Relaxed surfaces of Er8Te24Bi5Pb3 (Cm)

Miller indices refer to the conventional cell with roughly a = 15.0 Å, b = 8.7 Å, c = 21.2 Å, beta = 96.8°. A slab's termination, or an adsorbate's site, needn't be the most stable one. Unless it was free, the lattice is the bulk crystal's, which may come from another functional.

A (001) slab (5 Bi, 8 Er, 3 Pb and 24 Te atoms), relaxed in RPBE with the first 24 atoms held:
40
Lattice="8.6126 0 0 -4.3063 7.5052 0 0 0 33.8036" pbc="T T F"
Te 4.306 0.007 11.708
Te -2.115 3.733 11.741
Te 2.115 3.733 11.741
Te 4.306 7.496 11.722
Er 4.306 2.52 13.46
Er -2.131 6.225 13.513
Er 2.131 6.225 13.513
Te 2.114 1.294 15.18
Te 6.498 1.294 15.18
Te 0 4.995 15.209
Te 4.306 4.969 15.262
Er 4.306 0.002 16.923
Er 4.306 7.502 16.914
Te 0 2.514 18.589
Te 4.306 2.506 18.645
Te -2.198 6.219 18.67
Te 2.198 6.219 18.67
Er 2.182 1.284 20.34
Er 6.43 1.284 20.34
Er 0 4.975 20.345
Te -2.179 3.798 22.101
Te 2.179 3.798 22.101
Te 0 7.454 22.143
Te 4.306 7.493 22.153
Te 0 2.541 7.456
Te 4.306 2.643 7.643
Te -2.25 6.14 7.615
Te 2.25 6.14 7.615
Bi 0 4.966 9.162
Pb 2.135 1.245 9.274
Pb 6.477 1.245 9.274
Bi 4.306 4.953 9.751
Bi 0 2.505 24.053
Pb 4.306 2.517 24.504
Bi -2.179 6.299 24.596
Bi 2.179 6.299 24.596
Te 2.028 1.292 26.192
Te 6.585 1.292 26.192
Te 0 4.955 26.19
Te 4.306 5.059 26.329

A (001) slab with CO added as an adsorbate (5 Bi, 1 C, 8 Er, 1 O, 3 Pb and 24 Te atoms), relaxed in RPBE with the first 32 atoms held:
42
Lattice="8.6126 0 0 -4.3063 7.5052 0 0 0 33.8036" pbc="T T F"
Te 0 2.541 6.206
Te 4.306 2.643 6.393
Te -2.25 6.14 6.365
Te 2.25 6.14 6.365
Bi 0 4.966 7.912
Pb 2.135 1.245 8.024
Pb 6.477 1.245 8.024
Bi 4.306 4.953 8.501
Te 4.306 0.007 10.458
Te -2.115 3.733 10.491
Te 2.115 3.733 10.491
Te 4.306 7.496 10.472
Er 4.306 2.52 12.21
Er -2.131 6.225 12.263
Er 2.131 6.225 12.263
Te 2.114 1.294 13.93
Te 6.498 1.294 13.93
Te 0 4.995 13.959
Te 4.306 4.969 14.012
Er 4.306 0.002 15.673
Er 4.306 7.502 15.664
Te 0 2.514 17.339
Te 4.306 2.506 17.395
Te -2.198 6.219 17.42
Te 2.198 6.219 17.42
Er 2.182 1.284 19.09
Er 6.43 1.284 19.09
Er 0 4.975 19.095
Te -2.179 3.798 20.851
Te 2.179 3.798 20.851
Te 0 7.454 20.893
Te 4.306 7.493 20.903
Bi 0 2.505 22.812
Pb 4.306 2.522 23.262
Bi -2.178 6.303 23.355
Bi 2.178 6.303 23.355
Te 2.024 1.299 24.942
Te 6.588 1.3 24.942
Te 0 4.956 24.945
Te 4.306 5.063 25.084
O -0.163 0.377 29.392
C 4.301 6.759 29.502

A (001) slab with CO2H added as an adsorbate (5 Bi, 1 C, 8 Er, 1 H, 2 O, 3 Pb and 24 Te atoms), relaxed in RPBE with the first 32 atoms held:
44
Lattice="8.6126 0 0 -4.3063 7.5052 0 0 0 33.8036" pbc="T T F"
Te 4.306 5.059 6.224
Te 2.028 1.292 6.362
Te 6.585 1.292 6.362
Te 0 4.955 6.363
Pb 4.306 2.517 8.05
Bi -2.179 6.299 7.958
Bi 2.179 6.299 7.958
Bi 0 2.505 8.501
Te 0 7.454 10.411
Te 4.306 7.493 10.4
Te -2.179 3.798 10.453
Te 2.179 3.798 10.453
Er 2.182 1.284 12.213
Er 6.43 1.284 12.213
Er 0 4.975 12.208
Te 4.306 2.506 13.909
Te -2.198 6.219 13.884
Te 2.198 6.219 13.884
Te 0 2.514 13.965
Er 4.306 0.002 15.63
Er 4.306 7.502 15.64
Te 0 4.995 17.345
Te 4.306 4.969 17.292
Te 2.114 1.294 17.373
Te 6.498 1.294 17.373
Er -2.131 6.225 19.041
Er 2.131 6.225 19.041
Er 4.306 2.52 19.093
Te 4.306 0.007 20.846
Te -2.115 3.733 20.813
Te 2.115 3.733 20.813
Te 4.306 7.496 20.832
Bi 4.312 5.14 22.599
Bi -0.007 4.913 23.441
Pb 2.232 1.253 23.507
Pb 6.409 1.276 23.458
Te -2.299 6.076 24.927
Te 2.291 6.084 24.911
Te 0.004 2.52 25.224
Te 4.322 2.485 25.523
C 4.545 1.127 27.322
H 6.328 1.827 27.391
O 3.658 0.439 27.739
O 5.754 1.237 27.92

A (001) slab with CO2H added as an adsorbate (5 Bi, 1 C, 8 Er, 1 H, 2 O, 3 Pb and 24 Te atoms), relaxed in RPBE with the first 32 atoms held:
44
Lattice="8.6126 0 0 -4.3063 7.5052 0 0 0 33.8036" pbc="T T F"
Te 4.306 5.059 6.224
Te 2.028 1.292 6.362
Te 6.585 1.292 6.362
Te 0 4.955 6.363
Pb 4.306 2.517 8.05
Bi -2.179 6.299 7.958
Bi 2.179 6.299 7.958
Bi 0 2.505 8.501
Te 0 7.454 10.411
Te 4.306 7.493 10.4
Te -2.179 3.798 10.453
Te 2.179 3.798 10.453
Er 2.182 1.284 12.213
Er 6.43 1.284 12.213
Er 0 4.975 12.208
Te 4.306 2.506 13.909
Te -2.198 6.219 13.884
Te 2.198 6.219 13.884
Te 0 2.514 13.965
Er 4.306 0.002 15.63
Er 4.306 7.502 15.64
Te 0 4.995 17.345
Te 4.306 4.969 17.292
Te 2.114 1.294 17.373
Te 6.498 1.294 17.373
Er -2.131 6.225 19.041
Er 2.131 6.225 19.041
Er 4.306 2.52 19.093
Te 4.306 0.007 20.846
Te -2.115 3.733 20.813
Te 2.115 3.733 20.813
Te 4.306 7.496 20.832
Bi 4.31 5.075 22.738
Pb 2.031 1.211 23.267
Pb 6.557 1.215 23.277
Bi 0.01 4.94 23.434
Te 4.292 2.599 24.894
Te 2.264 6.145 24.944
Te -2.257 6.137 24.951
Te -0.001 2.528 25.167
H 5.454 4.297 26.883
C 4.403 2.713 27.175
O 5.116 3.751 27.63
O 3.854 1.896 27.853

A (001) slab with CO2H added as an adsorbate (5 Bi, 1 C, 8 Er, 1 H, 2 O, 3 Pb and 24 Te atoms), relaxed in RPBE with the first 32 atoms held:
44
Lattice="8.6126 0 0 -4.3063 7.5052 0 0 0 33.8036" pbc="T T F"
Te 0 2.541 6.206
Te 4.306 2.643 6.393
Te -2.25 6.14 6.365
Te 2.25 6.14 6.365
Bi 0 4.966 7.912
Pb 2.135 1.245 8.024
Pb 6.477 1.245 8.024
Bi 4.306 4.953 8.501
Te 4.306 0.007 10.458
Te -2.115 3.733 10.491
Te 2.115 3.733 10.491
Te 4.306 7.496 10.472
Er 4.306 2.52 12.21
Er -2.131 6.225 12.263
Er 2.131 6.225 12.263
Te 2.114 1.294 13.93
Te 6.498 1.294 13.93
Te 0 4.995 13.959
Te 4.306 4.969 14.012
Er 4.306 0.002 15.673
Er 4.306 7.502 15.664
Te 0 2.514 17.339
Te 4.306 2.506 17.395
Te -2.198 6.219 17.42
Te 2.198 6.219 17.42
Er 2.182 1.284 19.09
Er 6.43 1.284 19.09
Er 0 4.975 19.095
Te -2.179 3.798 20.851
Te 2.179 3.798 20.851
Te 0 7.454 20.893
Te 4.306 7.493 20.903
Bi -0.087 2.589 22.557
Pb 4.328 2.466 23.33
Bi 2.201 6.298 23.327
Bi -2.145 6.28 23.46
Te 6.64 1.291 24.931
Te 0.036 4.886 24.905
Te 4.307 5.042 25.107
Te 2.148 1.226 25.293
H 4.711 0.76 26.696
C 2.919 0.271 27.236
O 4.226 0.382 27.472
O -2.187 7.278 27.974

A (001) slab (5 Bi, 8 Er, 3 Pb and 24 Te atoms), relaxed in RPBE with the first 32 atoms held:
40
Lattice="8.6126 0 0 -4.3063 7.5052 0 0 0 33.8036" pbc="T T F"
Te 4.306 5.059 6.224
Te 2.028 1.292 6.362
Te 6.585 1.292 6.362
Te 0 4.955 6.363
Pb 4.306 2.517 8.05
Bi -2.179 6.299 7.958
Bi 2.179 6.299 7.958
Bi 0 2.505 8.501
Te 0 7.454 10.411
Te 4.306 7.493 10.4
Te -2.179 3.798 10.453
Te 2.179 3.798 10.453
Er 2.182 1.284 12.213
Er 6.43 1.284 12.213
Er 0 4.975 12.208
Te 4.306 2.506 13.909
Te -2.198 6.219 13.884
Te 2.198 6.219 13.884
Te 0 2.514 13.965
Er 4.306 0.002 15.63
Er 4.306 7.502 15.64
Te 0 4.995 17.345
Te 4.306 4.969 17.292
Te 2.114 1.294 17.373
Te 6.498 1.294 17.373
Er -2.131 6.225 19.041
Er 2.131 6.225 19.041
Er 4.306 2.52 19.093
Te 4.306 0.007 20.846
Te -2.115 3.733 20.813
Te 2.115 3.733 20.813
Te 4.306 7.496 20.832
Bi 4.307 4.961 22.809
Pb 2.134 1.253 23.285
Pb 6.479 1.254 23.285
Bi 0 4.97 23.387
Te 4.307 2.654 24.903
Te -2.251 6.144 24.931
Te 2.251 6.144 24.931
Te 0 2.546 25.099
